Relaxed structures from a DFT study of interstitial H near the interface of amorphous HfO2 on amorphous In2O3

They can include metastable forms and reference structures, such as a clean host or a free molecule. Learned potentials proposed many of the starting structures, and made any amorphous part.

A periodic cell (HHf40In52O158, charge -1), relaxed in HSE06:
251
Lattice="11 0 0 0 11 0 0 0 26.2338" pbc="T T T"
O 7.669 3.838 0.133
Hf 5.822 5.323 0.327
Hf 7.754 8.085 0.259
O 10.933 4.553 0.431
O 9.573 7.181 0.351
O 5.762 9.417 0.355
In 1.876 5.585 0.459
O 4.033 6.297 0.484
O 1.014 0.845 0.592
In 9.791 0.212 0.709
O 7.677 0.98 0.788
O 2.665 3.611 0.995
O 2.701 9.689 1.101
In 4.107 8.194 1.208
In 5.687 0.33 1.414
In 0.696 2.884 1.405
O 3.748 1.262 1.622
O 6.701 6.97 1.595
O 8.623 9.449 1.641
In 10.845 8.262 1.819
O 9.852 1.971 1.982
O 1.652 7.159 1.978
In 7.856 2.866 2.062
O 5.573 4.555 2.168
In 2.078 0.158 2.445
O 6.064 1.976 2.702
In 4.182 3.054 2.693
O 0.944 4.708 2.908
O 0.261 10.053 3.02
O 8.175 4.671 3.215
O 1.286 1.932 3.312
O 4.336 7.488 3.299
In 7.503 9.312 3.321
O 5.619 10.226 3.315
In 6.277 6.071 3.445
In 10.109 5.341 3.554
In 2.394 6.399 3.714
O 10.086 7.428 3.665
In 10.229 1.541 4.026
O 3.47 4.53 4.137
O 8.202 2.035 4.152
O 7.177 7.661 4.405
O 2.672 10.567 4.52
In 6.3 0.987 4.629
In 1.581 3.588 4.621
O 4.288 2.063 4.676
In 4.252 9.072 4.758
O 10.412 3.491 4.909
In 0.787 9.559 4.987
O 7.9 10.483 4.967
O 2.272 8.024 5.157
In 8.073 3.794 5.29
O 6.284 5.14 5.393
O 1.296 5.593 5.515
In 8.925 7.56 5.536
O 10.702 0.45 5.698
O 9.19 5.551 5.679
In 4.731 3.762 5.837
In 3.188 0.892 6.14
O 6.627 2.523 6.232
O 5.095 10.779 6.172
O 1.797 2.535 6.399
O 10.35 8.869 6.408
O 4.622 8.006 6.587
In 8.992 10.532 6.682
In 10.776 4.82 6.817
In 2.6 6.732 6.869
O 7.603 7.908 7.133
O 4.123 5.279 7.189
In 5.961 6.408 7.178
O 4.169 2.389 7.491
In 0.33 1.591 7.565
O 1.883 10.917 7.635
O 9.834 3.131 7.678
In 5.694 9.427 7.847
In 6.004 1.459 7.91
O 1.504 4.981 8.084
O 7.404 10.826 8.075
O 1.529 7.677 8.348
O 10.12 0.085 8.406
O 9.83 5.987 8.468
In 2.926 3.629 8.596
O 7.198 5.208 8.584
In 0.445 9.395 8.552
In 8.202 7.244 9.036
O 4.698 10.976 9.003
O 5.945 7.751 9.075
O 1.51 2.14 9.383
In 9.045 4.011 9.396
In 0.64 6.153 9.527
In 2.707 0.364 9.63
O 9.636 8.81 9.626
O 6.45 2.334 9.711
In 8.624 10.844 10.028
O 4.069 4.392 10.068
In 6.081 4.387 10.155
O 1.476 9.895 10.38
O 10.744 4.497 10.5
O 9.394 1.829 10.618
O 6.674 10.033 10.832
In 5.535 0.827 10.92
O 7.959 7.319 11.136
In 0.387 2.621 11.18
O 7.945 4.265 11.224
In 5.718 7.987 11.159
O 3.63 7.395 11.279
O 3.572 1.181 11.367
O 0.626 7.042 11.362
O 5.822 5.863 11.682
In 9.786 8.215 11.696
O 1.993 4.2 11.899
In 2.053 8.565 11.874
In 3.755 5.383 11.957
O 9.03 10.196 12.078
In 8.351 2.56 12.393
O 6.788 1.194 12.481
In 0.304 5.299 12.691
In 7.726 5.841 12.68
O 0.946 1.42 12.855
O 10.267 3.541 12.953
In 2.959 2.393 13.057
O 4.572 3.675 13.099
O 9.603 6.694 13.242
O 5.842 8.678 13.173
O 0.238 8.953 13.161
In 7.163 10.273 13.185
O 3.114 9.082 13.568
In 10.34 10.785 13.593
O 9.23 1.484 14.035
O 7.268 3.513 14.095
O 4.061 6.071 14.161
O 1.624 3.77 14.429
O 0.936 6.341 14.434
O 6.85 6.031 14.526
O 3.644 1.041 14.575
Hf 0.115 2.543 14.671
Hf 5.471 4.345 14.746
Hf 4.524 8.096 14.733
O 8.976 9.275 14.804
In 2.24 10.467 14.809
Hf 10.541 7.765 14.903
O 6.925 0.285 15.126
O 0.481 0.467 15.241
Hf 2.474 5.46 15.484
Hf 7.926 2.218 15.574
O 9.66 3.592 15.644
O 1.084 8.776 15.69
O 6.173 8.4 15.837
O 3.663 3.892 15.951
O 3.841 9.759 16.054
Hf 4.92 0.638 16.157
O 5.898 2.6 16.151
O 9.358 6.497 16.163
O 3.3 7.209 16.283
Hf 7.251 6.869 16.381
O 9.091 0.928 16.647
O 5.742 5.442 16.619
Hf 8.164 10.116 16.556
O 0.826 2.405 16.688
Hf 9.399 4.71 17.262
O 1.71 5.08 17.319
Hf 2.249 8.563 17.343
O 10.151 9.774 17.256
O 7.979 3.273 17.432
Hf 0.025 0.699 17.53
O 6.276 10.723 17.464
O 3.629 1.191 17.561
Hf 2.537 3.094 17.603
O 7.991 8.387 17.703
Hf 6.186 4.049 17.913
O 1.629 10.444 17.853
O 7.711 5.671 18.145
O 0.675 7.512 18.147
O 4.371 3.402 18.513
O 10.576 4.468 18.801
Hf 9.968 8.655 18.911
O 1.451 1.631 19.02
O 8.401 10.385 19.027
O 10.018 1.566 19.158
O 3.218 8.987 19.179
Hf 6.506 9.803 19.205
Hf 1.161 5.817 19.332
Hf 2.903 0.18 19.368
O 5.877 7.944 19.463
O 2.037 3.896 19.567
O 3.19 6.118 19.649
O 5.988 4.732 19.808
O 4.932 10.916 19.82
O 9.085 7.148 19.926
Hf 0.2 2.922 20.177
Hf 7.157 6.412 20.16
O 10.575 9.921 20.316
Hf 4.022 4.027 20.395
Hf 4.028 7.63 20.513
Hf 8.82 0.688 20.565
O 7.203 2.006 20.569
O 0.515 7.404 20.638
O 3.586 1.844 20.792
O 0.224 4.892 21.197
O 7.058 10.455 21.203
O 8.315 5.12 21.336
O 2.05 10.696 21.252
Hf 5.483 1.148 21.368
O 9.561 2.502 21.502
O 5.466 6.554 21.473
Hf 0.869 9.068 21.745
Hf 9.87 6.516 21.843
O 5.279 3.257 21.871
O 1.081 2.442 22.006
O 3.079 4.796 22.012
O 7.784 7.585 22.001
O 2.811 8.072 22.031
Hf 7.468 3.478 22.104
O 9.27 0.138 22.475
O 10.024 8.483 22.636
O 4.498 0.193 22.799
Hf 2.538 1.089 22.785
Hf 8.021 9.535 22.947
Hf 1.308 4.455 23.013
H 6.575 1.82 23.054
O 0.694 6.474 23.174
Hf 6.422 6.822 23.347
Hf 10.312 1.757 23.382
O 6.467 4.765 23.388
O 6.034 8.814 23.507
Hf 4.409 4.417 23.59
O 0.879 0.544 23.817
O 3.034 2.816 23.792
O 8.431 3.015 23.817
O 1.157 8.997 23.833
O 9.321 6.158 23.917
O 4.494 6.45 23.856
Hf 2.61 7.298 23.998
O 10.937 3.552 24.131
O 7.099 10.891 24.232
O 2.481 5.211 24.533
Hf 5.068 10.28 24.582
Hf 10.482 7.785 24.685
O 3.16 0.409 24.846
O 8.593 8.782 24.759
O 3.51 8.887 24.968
O 9.436 1.182 25.141
Hf 7.425 1.671 25.077
In 9.379 4.554 25.274
O 6.842 6.638 25.357
O 4.931 3.871 25.488
Hf 1.742 10.131 25.512
O 5.443 1.148 25.634
O 1.279 7.307 25.617
In 3.559 2.232 25.861
O 10.865 9.499 26.228

A periodic cell (HHf40In52O158, net moment 1 μB), relaxed in HSE06:
251
Lattice="11 0 0 0 11 0 0 0 26.2338" pbc="T T T"
O 7.669 3.843 0.128
Hf 5.821 5.33 0.327
Hf 7.753 8.094 0.261
O 10.937 4.556 0.422
O 9.572 7.19 0.355
O 5.765 9.429 0.352
In 1.872 5.591 0.454
O 4.03 6.301 0.481
O 1.014 0.852 0.592
In 9.789 0.223 0.706
O 7.677 0.988 0.785
O 2.665 3.619 0.997
O 2.699 9.693 1.105
In 4.112 8.203 1.19
In 5.686 0.34 1.409
In 0.695 2.89 1.405
O 3.746 1.268 1.621
O 6.692 6.983 1.594
O 8.626 9.456 1.644
In 10.837 8.274 1.821
O 9.852 1.98 1.982
O 1.633 7.16 1.975
In 7.857 2.876 2.057
O 5.572 4.564 2.169
In 2.076 0.167 2.445
O 6.063 1.986 2.697
In 4.179 3.064 2.688
O 0.935 4.709 2.912
O 0.258 10.065 3.023
O 8.175 4.685 3.216
O 1.282 1.938 3.32
O 4.33 7.491 3.289
In 7.501 9.322 3.32
O 5.616 10.235 3.316
In 6.253 6.094 3.441
In 10.106 5.356 3.556
In 2.387 6.404 3.705
O 10.083 7.441 3.678
In 10.226 1.55 4.026
O 8.201 2.045 4.147
O 3.465 4.541 4.14
O 7.167 7.673 4.408
O 2.671 10.572 4.523
In 6.3 0.999 4.616
In 1.578 3.594 4.622
O 4.282 2.072 4.673
In 4.247 9.077 4.739
O 10.405 3.5 4.929
In 0.783 9.562 4.983
O 7.898 10.492 4.968
O 2.268 8.029 5.148
In 8.06 3.814 5.27
O 6.266 5.158 5.388
O 1.289 5.6 5.516
In 8.917 7.573 5.534
O 10.704 0.465 5.704
O 9.177 5.564 5.704
In 4.724 3.772 5.832
In 3.187 0.902 6.131
O 6.622 2.542 6.218
O 5.105 10.802 6.176
O 1.801 2.556 6.415
O 10.347 8.88 6.418
O 4.617 8.008 6.57
In 8.994 10.551 6.679
In 10.768 4.811 6.812
In 2.597 6.738 6.854
O 7.594 7.921 7.136
O 4.113 5.276 7.217
In 5.954 6.415 7.163
O 4.17 2.397 7.493
In 0.333 1.598 7.567
O 1.882 10.925 7.627
O 9.85 3.138 7.723
In 5.701 9.432 7.817
In 6.007 1.46 7.879
O 1.491 4.991 8.082
O 7.409 10.836 8.082
O 1.524 7.69 8.334
O 10.122 0.096 8.413
O 9.804 5.968 8.523
In 0.434 9.403 8.537
In 2.92 3.639 8.575
O 7.159 5.228 8.589
In 8.173 7.25 9.039
O 4.704 10.974 8.987
O 5.926 7.772 9.07
O 1.517 2.137 9.408
In 9.065 4.039 9.422
In 0.64 6.179 9.51
In 2.711 0.35 9.607
O 9.621 8.82 9.628
O 6.435 2.357 9.684
In 8.625 10.829 10.022
In 6.032 4.389 10.133
O 3.982 4.341 10.162
O 1.467 9.894 10.373
O 10.838 4.466 10.526
O 9.369 1.811 10.636
O 6.672 10.037 10.84
In 5.551 0.831 10.867
O 7.94 7.333 11.137
In 5.692 8.006 11.14
In 0.343 2.528 11.184
O 7.942 4.276 11.217
O 3.61 7.391 11.28
O 3.593 1.128 11.353
O 0.597 7.049 11.351
O 5.813 5.871 11.65
In 9.763 8.232 11.694
In 2.037 8.573 11.872
In 3.789 5.416 12.033
O 8.996 10.191 12.11
O 1.979 4.252 12.161
In 8.321 2.562 12.394
O 6.742 1.22 12.479
In 0.163 5.341 12.652
In 7.682 5.86 12.672
O 1.015 1.428 12.846
O 10.266 3.518 12.942
In 3.069 2.265 13.054
O 4.593 3.657 13.105
O 9.563 6.701 13.241
O 5.833 8.662 13.168
O 0.226 8.919 13.17
In 7.1 10.293 13.159
O 3.11 9.054 13.571
In 10.25 10.685 13.7
O 9.261 1.481 14.019
O 7.285 3.5 14.103
O 4.074 6.07 14.165
O 1.734 3.728 14.255
O 0.903 6.26 14.442
O 6.838 6.012 14.53
O 3.683 0.967 14.582
Hf 0.126 2.496 14.613
Hf 4.538 8.094 14.745
Hf 5.484 4.315 14.769
In 2.239 10.427 14.819
Hf 10.552 7.723 14.926
O 9.01 9.233 14.863
O 6.958 0.266 15.125
O 0.482 0.44 15.218
Hf 2.487 5.482 15.49
Hf 7.944 2.201 15.573
O 9.704 3.563 15.63
O 1.09 8.742 15.697
O 6.185 8.384 15.844
O 3.631 3.878 15.922
O 5.905 2.585 16.149
O 3.845 9.731 16.071
Hf 4.94 0.617 16.184
O 9.361 6.46 16.15
O 3.309 7.192 16.286
Hf 7.261 6.852 16.392
O 9.124 0.92 16.626
O 0.905 2.403 16.583
O 5.749 5.413 16.629
Hf 8.184 10.105 16.601
Hf 9.419 4.686 17.247
O 1.707 5.074 17.303
O 10.183 9.796 17.297
O 8 3.252 17.414
Hf 2.27 8.56 17.363
Hf 0.053 0.71 17.509
O 6.286 10.701 17.468
O 3.658 1.193 17.57
Hf 2.549 3.098 17.612
O 8.038 8.354 17.692
O 1.652 10.448 17.837
Hf 6.217 4.038 17.936
O 7.728 5.649 18.147
O 0.686 7.508 18.143
O 4.38 3.432 18.495
O 10.592 4.454 18.785
Hf 9.998 8.648 18.938
O 1.46 1.653 18.971
O 8.39 10.386 19.006
O 10.037 1.56 19.139
O 3.228 8.996 19.182
Hf 6.501 9.8 19.23
Hf 1.162 5.82 19.341
Hf 2.912 0.187 19.371
O 5.884 7.937 19.453
O 2.046 3.902 19.568
O 3.185 6.134 19.637
O 6.008 4.717 19.827
O 4.934 10.916 19.823
O 9.085 7.152 19.931
Hf 0.204 2.926 20.173
Hf 7.165 6.41 20.17
O 10.556 9.944 20.338
Hf 4.027 4.02 20.398
Hf 4.031 7.629 20.521
Hf 8.834 0.683 20.553
O 7.207 2.006 20.554
O 0.502 7.437 20.621
O 3.595 1.853 20.767
O 0.231 4.908 21.179
O 7.065 10.455 21.199
O 2.045 10.713 21.24
O 8.329 5.122 21.339
Hf 5.491 1.154 21.37
O 9.569 2.5 21.484
O 5.47 6.56 21.47
Hf 0.869 9.085 21.757
O 5.276 3.251 21.877
Hf 9.871 6.527 21.851
O 1.091 2.453 21.994
O 3.088 4.808 22.001
O 7.788 7.586 22.004
O 2.808 8.084 22.027
Hf 7.466 3.482 22.095
O 9.262 0.151 22.475
O 10.024 8.495 22.643
O 4.494 0.201 22.795
Hf 2.537 1.099 22.789
H 6.589 1.813 23.036
Hf 1.313 4.465 23.006
Hf 8.023 9.543 22.953
O 0.699 6.485 23.158
Hf 10.309 1.765 23.376
O 6.466 4.773 23.377
Hf 6.422 6.83 23.353
O 6.033 8.823 23.5
Hf 4.41 4.426 23.59
O 0.876 0.551 23.807
O 3.031 2.827 23.787
O 8.43 3.021 23.807
O 1.162 9.007 23.836
O 9.327 6.169 23.921
O 4.495 6.46 23.853
Hf 2.61 7.308 23.999
O 10.934 3.566 24.113
O 7.099 10.899 24.232
O 2.482 5.219 24.526
Hf 5.069 10.289 24.579
Hf 10.481 7.797 24.691
O 3.156 0.418 24.843
O 8.59 8.79 24.763
O 3.513 8.893 24.975
O 9.438 1.196 25.139
Hf 7.425 1.681 25.075
In 9.38 4.559 25.269
O 6.844 6.643 25.358
O 4.931 3.879 25.485
Hf 1.743 10.139 25.52
O 5.442 1.158 25.629
O 1.279 7.312 25.613
In 3.558 2.241 25.861
O 10.864 9.508 26.226

A periodic cell (HHf80In104O316, charge +1), relaxed in HSE06:
501
Lattice="11 11 0 -11 11 0 0 0 26.2338" pbc="T T T"
O -0.149 9.557 0.001
O -0.117 20.485 0.037
O -3.162 14.943 0.086
Hf 7.651 8.142 0.215
Hf -3.254 8.187 0.216
O -5.116 9.53 0.197
O -1.481 18.105 0.21
Hf -5.464 5.556 0.33
O -1.445 7.247 0.33
O 5.776 9.378 0.327
O 0.026 4.532 0.394
O 0.115 15.59 0.387
Hf -5.226 16.417 0.402
In 1.869 5.625 0.509
O 4.016 6.32 0.508
In 9.856 11.228 0.614
O -9.909 11.803 0.587
O 1.016 11.913 0.601
In 1.862 16.759 0.576
O 3.893 17.561 0.591
In -1.181 11.325 0.677
O 7.746 11.783 0.724
O -3.305 12.143 0.878
O 2.751 3.642 0.968
O 2.757 14.696 1.041
O -8.155 9.659 1.143
O 2.691 9.757 1.067
In 4.009 8.22 1.296
In 0.793 2.88 1.404
In -5.241 11.347 1.396
In 5.726 11.312 1.409
In 0.783 13.964 1.484
O 6.709 6.946 1.613
O -4.509 7.243 1.635
In -6.557 8.366 1.568
O -2.399 9.496 1.632
O -7.157 12.286 1.577
O 3.787 12.275 1.621
O 8.659 9.257 1.685
O -1.077 1.954 1.886
In -0.167 8.32 1.859
In -0.3 19.308 1.925
O 1.69 7.247 1.974
O -1.096 13.041 2.005
In 7.959 13.859 2.03
O 5.586 15.659 2.096
O 1.455 18.21 2.118
O -5.309 15.479 2.183
In -3.089 13.874 2.289
In -8.858 11.139 2.454
In 2.103 11.189 2.463
O 6.128 13.035 2.587
In -6.792 14.042 2.743
In 4.231 14.092 2.698
O -4.893 12.901 2.811
O -2.712 4.739 2.943
O 1.045 4.783 2.882
O -5.484 9.963 3.05
O 0.271 10.107 3.042
O 1.002 15.727 2.954
O -2.67 15.722 3.139
O 0.218 21.166 3.067
O 1.401 1.96 3.265
O 4.256 7.585 3.305
In -3.533 9.229 3.315
O 5.698 10.244 3.277
O 1.37 12.965 3.343
In -4.44 5.933 3.434
In 7.516 9.219 3.37
O -6.758 7.463 3.48
In -4.414 16.91 3.492
In -0.833 5.32 3.562
O -0.855 7.425 3.681
In -0.794 16.354 3.743
In 2.388 6.439 3.76
In 2.366 17.441 3.809
O -0.948 18.46 3.795
In -0.698 1.433 3.914
In -0.683 12.55 4.02
O 8.264 13.028 4.078
O 3.511 4.529 4.16
O 3.515 15.511 4.183
O -2.723 13.059 4.276
O -3.711 7.571 4.413
O 7.179 7.595 4.492
O -8.333 10.571 4.51
O 2.694 10.571 4.504
In 1.584 3.619 4.644
In 6.367 11.98 4.555
O 4.393 13.032 4.644
O -0.552 3.417 4.718
In -4.677 11.992 4.716
O -6.685 13.045 4.707
In 1.628 14.621 4.709
In 4.254 9.064 4.813
In -6.816 9.044 4.879
O -3.191 10.458 4.94
O 7.95 10.469 4.944
O -0.511 14.476 4.911
In 0.813 9.581 5.017
In 0.78 20.583 5.032
O 2.259 8.034 5.236
O 2.225 19.057 5.307
O -4.553 5.031 5.4
In -2.663 3.576 5.524
O -4.588 16.029 5.46
O -1.727 5.476 5.623
O 1.307 5.583 5.566
In -1.992 7.495 5.611
O 1.297 16.603 5.59
O -0.275 0.475 5.683
O -0.302 11.447 5.691
In -2.707 14.63 5.674
In -2.047 18.542 5.67
In 4.833 14.745 5.811
In -6.228 14.756 5.85
O -1.763 16.522 5.755
O -5.927 10.705 6.126
O 5.116 10.707 6.143
In -7.822 11.89 6.149
In 3.237 11.878 6.122
O 6.723 13.404 6.209
O -4.352 13.439 6.308
O 1.806 2.553 6.409
O -0.646 8.899 6.415
O 1.844 13.523 6.452
O -0.631 19.904 6.48
O 4.638 7.941 6.602
In -2.026 10.533 6.646
O -6.366 7.954 6.661
In 9.021 10.563 6.674
In -0.218 4.953 6.993
In 2.621 6.746 6.964
In 2.631 17.737 7.011
In -4.966 6.364 7.137
O -3.384 7.853 7.143
In -0.211 15.937 7.057
O 4.165 5.237 7.239
In 6.005 6.362 7.188
O 7.592 7.881 7.205
O 4.205 16.233 7.215
O -1.346 3.134 7.425
O 4.241 13.369 7.443
In 0.338 1.596 7.534
In 0.345 12.561 7.544
O -6.824 13.362 7.494
O -1.37 14.115 7.471
O -9.106 10.921 7.63
O 1.896 10.893 7.584
In 6.023 12.372 7.844
In 5.746 9.34 7.851
In -5.287 9.368 7.885
In -5.028 12.407 7.947
O 1.558 5.017 8.143
O -3.613 10.785 8.054
O 7.426 10.775 8.057
O 1.602 16.018 8.151
O -0.935 6.444 8.283
O -0.886 11.088 8.371
O 10.146 11.114 8.396
O -0.897 17.427 8.365
O 1.653 7.691 8.515
In 2.98 14.59 8.546
In 2.957 3.632 8.582
O -3.727 5.153 8.608
In 0.374 9.288 8.576
O -3.709 16.146 8.61
O 1.691 18.689 8.575
In 0.402 20.283 8.595
O 4.735 10.948 8.949
O -6.306 10.972 9.013
In -2.73 7.179 9.066
O -5.019 7.69 9.096
O 5.923 7.653 9.09
In -2.703 18.169 9.084
In -2.298 3.509 9.342
O 1.495 2.183 9.367
O 1.542 13.135 9.365
In -2.266 14.512 9.383
In 2.698 11.312 9.558
In -8.344 11.374 9.62
O 6.639 13.373 9.576
In 0.673 6.08 9.684
O -1.438 8.87 9.685
O -4.409 13.391 9.659
In 0.733 17.052 9.746
O -1.41 19.87 9.684
O -0.571 4.387 10.018
In -2.375 10.809 10.01
In 8.647 10.796 9.986
O -0.485 15.316 9.978
O 4.062 4.239 10.171
O 4.048 15.168 10.186
In -4.947 15.488 10.188
In 6.032 15.465 10.168
O 1.402 9.948 10.385
O -9.615 9.979 10.439
O -1.68 1.812 10.623
O -1.696 12.798 10.613
O -4.352 10.036 10.838
O 6.714 9.97 10.784
In 5.653 11.762 10.797
In -5.442 11.846 10.893
In 0.344 2.9 11.089
In -5.328 7.994 11.144
In 5.68 8.001 11.147
In 0.42 13.885 11.12
O -3.072 7.3 11.165
O -3.059 18.31 11.16
O -3.191 4.245 11.312
O -7.423 7.436 11.258
O 3.571 7.438 11.261
O 3.689 12.027 11.274
O -7.41 12.176 11.344
O -3.151 15.265 11.308
O 0.453 7.156 11.421
O 1.674 4.737 11.539
O 1.673 15.796 11.537
O 0.467 18.177 11.452
O -5.271 5.893 11.706
O 5.75 5.91 11.719
In -1.315 8.272 11.801
In 1.985 8.604 11.844
In -1.3 19.278 11.801
In 3.663 5.431 11.944
In 2.003 19.601 11.864
In 3.654 16.423 11.958
O -1.996 10.272 12.078
O 9.034 10.286 12.058
In -2.696 13.578 12.418
In 8.263 13.574 12.427
O -4.269 12.211 12.507
O 6.734 12.156 12.474
O 0.95 1.608 12.712
In -3.346 5.866 12.72
In -3.311 16.881 12.714
O 1.133 12.745 12.772
O -0.774 3.691 12.879
In 0.217 5.511 12.91
In 3.189 13.118 12.942
O -0.762 14.684 12.851
In 0.236 16.526 12.983
In -7.975 13.276 13.061
O -6.546 14.722 13.097
O 4.406 14.712 13.123
O -5.192 8.669 13.16
O 5.811 8.698 13.164
In 7.199 10.246 13.227
In -3.883 10.263 13.16
O 0.185 9.003 13.295
In 10.509 11.032 13.277
O 0.185 20.084 13.288
O -1.508 6.778 13.388
O -1.492 17.798 13.384
O -7.896 9.102 13.547
O 3.096 9.087 13.528
In -0.807 10.773 13.704
O -1.711 12.596 14.014
O 9.259 12.568 14.001
O 3.984 6.1 14.149
O 1.624 3.899 14.216
O 7.155 14.449 14.163
O -3.784 14.465 14.168
O 3.976 17.104 14.177
O 1.485 15.12 14.303
Hf 0.174 13.668 14.539
O -4.253 17.008 14.546
Hf 0.106 2.67 14.596
O -4.279 5.983 14.569
O -2.214 9.349 14.638
O -7.341 12.037 14.596
O 3.678 11.984 14.59
O 0.776 6.385 14.735
Hf -6.492 8.124 14.713
Hf 4.498 8.103 14.692
O 8.69 9.278 14.684
O 0.797 17.557 14.737
In 2.225 10.439 14.78
In -8.743 10.467 14.83
Hf -5.574 15.324 14.775
Hf 5.372 15.327 14.806
O 0.505 0.577 15.104
Hf -0.547 7.94 15.136
O -4.085 11.341 15.133
O 6.875 11.359 15.148
O 0.519 11.556 15.136
Hf -0.561 19.075 15.105
Hf 2.454 5.493 15.506
Hf 2.41 16.555 15.53
Hf -3.032 13.218 15.612
Hf 7.911 13.207 15.603
O -1.347 3.621 15.659
O 1.176 8.842 15.701
O -1.299 14.617 15.65
O 1.184 19.905 15.723
O -4.789 8.417 15.787
O 6.13 8.407 15.829
O 3.619 3.86 15.913
O 3.565 14.891 15.941
O -7.104 9.785 16.049
O 3.807 9.763 16.086
Hf -6.051 11.633 16.179
Hf 4.902 11.632 16.208
O -1.807 6.484 16.26
O 3.315 7.197 16.307
O -5.073 13.608 16.255
O 5.867 13.604 16.269
O -1.762 17.544 16.254
O 3.336 18.245 16.332
Hf -3.873 6.81 16.441
Hf -3.842 17.846 16.408
Hf -2.923 10.051 16.485
Hf 8.065 10.086 16.475
O 0.882 2.463 16.597
O -1.828 11.792 16.566
O 9.124 11.838 16.578
O 0.924 13.469 16.581
O -5.315 5.348 16.706
O -5.278 16.363 16.665
O -1.016 9.209 16.861
O -0.966 20.404 16.897
Hf -1.637 4.709 17.3
Hf 2.274 8.566 17.349
Hf -1.583 15.749 17.261
Hf 0.072 0.779 17.376
O 1.768 5.053 17.357
Hf 0.104 11.84 17.42
O 1.729 16.099 17.392
Hf 2.221 19.537 17.38
O -3 3.218 17.474
O -4.727 10.723 17.47
O 6.229 10.718 17.472
O -2.94 14.243 17.463
Hf 2.583 3.118 17.626
O -7.322 12.181 17.615
O 3.623 12.17 17.635
Hf 2.555 14.17 17.65
O 7.821 8.385 17.748
O -3.22 8.344 17.762
O -9.475 10.447 17.846
O 1.445 10.425 17.914
Hf -4.748 14.993 17.962
Hf 6.211 14.98 18.01
O 0.683 7.479 18.105
O 0.631 18.506 18.144
O -3.35 16.627 18.213
O -3.375 5.594 18.257
O -6.591 14.48 18.53
O 4.375 14.438 18.584
O -0.384 4.451 18.774
Hf -1.068 8.588 18.814
O -2.475 10.35 18.768
O 8.457 10.386 18.826
O -0.404 15.461 18.801
Hf -1.12 19.637 18.792
O 1.496 1.678 18.93
O -0.921 1.555 19.029
O 1.472 12.71 18.962
Hf -4.403 9.618 19.079
Hf 6.549 9.694 19.123
O -0.934 12.571 19.071
O -7.894 9.03 19.197
O 3.157 9.062 19.19
Hf 1.222 5.819 19.324
Hf -8.098 11.148 19.334
O -5.183 7.802 19.376
O 5.832 7.858 19.371
Hf 2.893 11.177 19.385
Hf 1.188 16.842 19.387
O 2.138 3.887 19.616
O 3.156 6.261 19.579
O 3.133 17.259 19.61
O 2.098 14.909 19.662
O -1.972 7.187 19.908
O -6.057 10.63 19.864
O 4.943 10.747 19.917
O -1.942 18.191 19.898
Hf 0.251 2.92 20.116
O -4.823 15.435 20.059
O 6.106 15.463 20.1
Hf -3.876 6.372 20.233
Hf 0.206 13.952 20.17
Hf -3.84 17.401 20.177
O -0.5 20.898 20.227
O -0.523 9.88 20.272
Hf -2.05 11.547 20.427
Hf 8.939 11.599 20.43
Hf -6.989 7.686 20.5
Hf 4.027 7.677 20.488
Hf -6.9 14.683 20.496
Hf 4.05 14.684 20.548
O 0.478 7.404 20.602
O -3.806 12.742 20.577
O 7.2 12.801 20.636
O -7.295 12.689 20.692
O 0.506 18.41 20.676
O 3.623 12.712 20.818
O -3.756 10.154 20.971
O 7.164 10.252 21.063
O 0.296 4.888 21.171
O -9.062 10.763 21.204
O 1.891 10.76 21.238
O 0.259 15.91 21.213
O -1.375 2.443 21.34
O -2.566 5.091 21.284
O -2.593 16.145 21.304
Hf -5.443 11.759 21.404
O -1.468 13.478 21.388
O 5.486 6.621 21.456
O -5.546 6.662 21.527
Hf 5.606 11.775 21.549
Hf 0.848 9.067 21.715
Hf 0.847 20.107 21.714
Hf -1.078 6.48 21.822
Hf -3.587 14.477 21.774
Hf -1.112 17.542 21.849
Hf 7.416 14.485 21.863
O 1.143 2.468 21.974
O 3.213 4.692 21.985
O -3.19 7.493 22.031
O 2.783 8.083 22.022
O 1.041 13.48 22.045
O 3.154 15.709 22.025
O -3.216 18.615 21.98
O 2.78 19.076 22.044
O -5.648 13.86 22.083
O 5.341 13.853 22.167
O -1.693 11.098 22.414
O 9.318 11.103 22.371
O -0.977 8.461 22.619
O -0.987 19.543 22.629
O -6.725 10.964 22.725
Hf -2.923 9.448 22.806
O 4.237 10.937 22.754
Hf -8.52 12.055 22.825
Hf 2.44 12.081 22.837
Hf 8.03 9.554 22.886
Hf 1.352 4.428 22.991
O 0.729 6.453 23.141
Hf 1.262 15.444 23.065
O -4.565 4.783 23.211
O -4.526 15.765 23.193
O 0.653 17.469 23.227
Hf -0.753 1.755 23.272
Hf 6.455 6.803 23.331
O -4.223 11.22 23.263
H -3.643 12.013 23.281
Hf -4.577 6.799 23.401
Hf -0.846 12.794 23.356
O 6.767 11.309 23.525
O -3.041 13.51 23.466
O 8.218 13.751 23.517
O -4.834 8.845 23.587
O 6.143 8.833 23.643
Hf -6.541 15.385 23.62
Hf 4.403 15.382 23.646
O 1.133 9.041 23.814
O -10.163 11.601 23.817
O -7.952 13.8 23.828
O 1.157 20.057 23.812
O -1.669 6.22 23.947
O 4.526 6.436 23.869
O 0.77 11.634 23.89
O 2.966 13.824 23.86
O -1.777 17.341 23.88
O -0.202 3.613 23.979
Hf 2.611 7.302 23.978
O -0.397 14.714 23.983
O 4.534 17.42 24.02
Hf 2.599 18.312 23.994
O 2.525 5.199 24.51
Hf -5.973 10.279 24.534
Hf 5.001 10.29 24.546
O 2.471 16.233 24.535
Hf -0.521 7.85 24.692
O -2.419 8.975 24.75
Hf -0.531 18.941 24.666
O 8.584 9.031 24.81
O -7.459 8.926 24.87
O 3.479 8.911 24.941
O -7.829 11.412 24.906
O 3.13 11.461 24.868
O 9.388 12.097 25.012
Hf 7.455 12.711 25.11
O -1.734 12.349 25.163
In -1.547 4.631 25.295
O -4.106 6.587 25.425
Hf -3.626 13.209 25.391
O -4.147 17.599 25.357
Hf 1.713 10.176 25.516
O -5.403 12.131 25.506
O -5.82 14.789 25.485
O 4.973 14.908 25.54
In -1.502 16.008 25.467
O 1.264 7.306 25.586
Hf -9.175 10.045 25.602
O 5.49 12.084 25.613
O 1.303 18.436 25.612
In -7.389 13.232 25.865
In 3.559 13.249 25.919
O -3.092 3.513 26.174
